Relaxed structures: Fm-3m Cu(111) on Fm-3m BaF2(110)

10 cells of Cu(111) on 2 of BaF2(110), with [1-21] along [1-10]; the film is strained by −0.4% and −2.5% in the plane and +1.0% along its normal. The learned potential PET-MAD placed the film on the substrate, for up to three pairs of terminations. DFT then relaxed up to 6 Å on each side of the interface, with the rest of the substrate held and the rest of the film rigid, and the same atoms of each slab alone.

The interface (Ba18Cu60F36), relaxed in r2SCAN+rVV10:
114
Lattice="4.3524 0 0 0 12.3104 0 0 0 44.8" pbc="T T F"
F 2.176 1.424 7.206
F 2.177 4.73 7.196
F 2.176 7.579 7.206
F 2.177 10.885 7.196
Ba 4.351 0 7.284
Ba 4.351 6.155 7.284
F 0 1.529 9.341
Ba 2.174 3.079 9.261
F 4.351 4.629 9.34
F 0 7.684 9.341
Ba 2.174 9.234 9.261
F 4.351 10.784 9.34
Ba 4.351 0 11.535
F 2.175 1.545 11.503
F 2.177 4.61 11.503
Ba 4.351 6.156 11.535
F 2.175 7.7 11.503
F 2.177 10.765 11.503
F 0 1.539 13.701
Ba 2.176 3.078 13.701
F 0 4.616 13.701
F 0 7.694 13.701
Ba 2.176 9.233 13.701
F 0 10.772 13.701
Ba 0 0 15.877
F 2.176 1.539 15.877
F 2.176 4.616 15.877
Ba 0 6.155 15.877
F 2.176 7.694 15.877
F 2.176 10.772 15.877
F 0 1.539 18.053
Ba 2.176 3.078 18.053
F 0 4.616 18.053
F 0 7.694 18.053
Ba 2.176 9.233 18.053
F 0 10.772 18.053
Ba 4.351 0.017 20.211
Ba 4.351 6.137 20.212
F 2.175 7.669 20.204
F 2.175 10.796 20.204
F 2.174 1.571 20.292
F 2.175 4.582 20.292
F 4.35 7.694 22.335
F 4.35 10.769 22.334
F 4.349 1.559 22.437
F 4.349 4.593 22.435
Ba 2.173 9.231 22.405
Ba 2.173 3.076 22.554
Ba 4.349 6.189 24.445
F 2.173 7.549 24.392
F 2.172 10.911 24.394
Ba 4.348 12.272 24.446
F 2.169 1.537 24.811
F 2.171 4.611 24.804
Cu 2.151 1.81 27.117
Cu 2.153 4.323 27.119
Cu 4.308 3.066 27.336
Cu 2.171 6.777 27.408
Cu 4.343 7.997 27.441
Cu 2.168 9.22 27.369
Cu 4.343 10.445 27.44
Cu 2.171 11.664 27.406
Cu 4.336 0.6 27.491
Cu 4.338 5.532 27.49
Cu 1.441 3.067 29.282
Cu 1.458 0.627 29.42
Cu 3.583 1.851 29.408
Cu 3.583 4.282 29.407
Cu 1.457 5.507 29.422
Cu 3.61 6.76 29.481
Cu 1.437 7.991 29.454
Cu 3.598 9.222 29.464
Cu 1.437 10.454 29.455
Cu 3.611 11.683 29.481
Cu 2.867 0.616 31.505
Cu 0.682 1.848 31.457
Cu 2.845 3.067 31.474
Cu 0.682 4.284 31.457
Cu 2.866 5.517 31.505
Cu 0.697 6.748 31.501
Cu 2.866 7.988 31.517
Cu 0.689 9.222 31.506
Cu 2.867 10.456 31.518
Cu 0.697 11.696 31.5
Cu 4.3 0.604 33.567
Cu 2.124 1.835 33.567
Cu 4.3 3.066 33.567
Cu 2.124 4.297 33.567
Cu 4.3 5.528 33.567
Cu 2.124 6.759 33.567
Cu 4.3 7.99 33.567
Cu 2.124 9.221 33.567
Cu 4.3 10.452 33.567
Cu 2.124 11.683 33.567
Cu 1.383 0.597 35.617
Cu 3.559 1.828 35.617
Cu 1.383 3.059 35.617
Cu 3.559 4.29 35.617
Cu 1.383 5.521 35.617
Cu 3.559 6.752 35.617
Cu 1.383 7.983 35.617
Cu 3.559 9.214 35.617
Cu 1.383 10.445 35.617
Cu 3.559 11.676 35.617
Cu 2.821 0.597 37.666
Cu 0.645 1.828 37.666
Cu 2.821 3.059 37.666
Cu 0.645 4.29 37.666
Cu 2.821 5.521 37.666
Cu 0.645 6.753 37.666
Cu 2.821 7.984 37.666
Cu 0.645 9.215 37.666
Cu 2.821 10.446 37.666
Cu 0.645 11.677 37.666

The strained slab of Fm-3m Cu(111) alone (Cu60), relaxed in r2SCAN+rVV10:
60
Lattice="4.3524 0 0 0 12.3104 0 0 0 24" pbc="T T F"
Cu 4.346 0.603 6.833
Cu 2.17 1.834 6.833
Cu 4.346 3.065 6.833
Cu 2.17 4.296 6.833
Cu 4.346 5.527 6.834
Cu 2.17 6.758 6.834
Cu 4.346 7.989 6.833
Cu 2.17 9.22 6.833
Cu 4.346 10.452 6.833
Cu 2.17 11.683 6.834
Cu 1.429 0.603 8.889
Cu 3.604 1.834 8.888
Cu 1.427 3.065 8.888
Cu 3.604 4.296 8.888
Cu 1.429 5.527 8.889
Cu 3.605 6.758 8.889
Cu 1.429 7.989 8.888
Cu 3.604 9.22 8.888
Cu 1.429 10.451 8.888
Cu 3.605 11.682 8.889
Cu 2.858 0.602 10.955
Cu 0.682 1.833 10.954
Cu 2.858 3.064 10.954
Cu 0.682 4.295 10.954
Cu 2.859 5.527 10.955
Cu 0.683 6.758 10.955
Cu 2.859 7.989 10.954
Cu 0.682 9.22 10.954
Cu 2.859 10.45 10.954
Cu 0.682 11.682 10.955
Cu 4.292 0.602 13.026
Cu 2.116 1.833 13.026
Cu 4.292 3.064 13.026
Cu 2.116 4.295 13.026
Cu 4.292 5.526 13.026
Cu 2.116 6.757 13.026
Cu 4.292 7.988 13.026
Cu 2.116 9.219 13.026
Cu 4.292 10.45 13.026
Cu 2.116 11.681 13.026
Cu 1.375 0.595 15.076
Cu 3.551 1.826 15.076
Cu 1.375 3.057 15.076
Cu 3.551 4.288 15.076
Cu 1.375 5.519 15.076
Cu 3.551 6.75 15.076
Cu 1.375 7.981 15.076
Cu 3.551 9.212 15.076
Cu 1.375 10.443 15.076
Cu 3.551 11.674 15.076
Cu 2.813 0.595 17.126
Cu 0.637 1.826 17.126
Cu 2.813 3.058 17.126
Cu 0.637 4.288 17.126
Cu 2.813 5.52 17.126
Cu 0.637 6.751 17.126
Cu 2.813 7.982 17.126
Cu 0.637 9.213 17.126
Cu 2.813 10.444 17.126
Cu 0.637 11.675 17.126
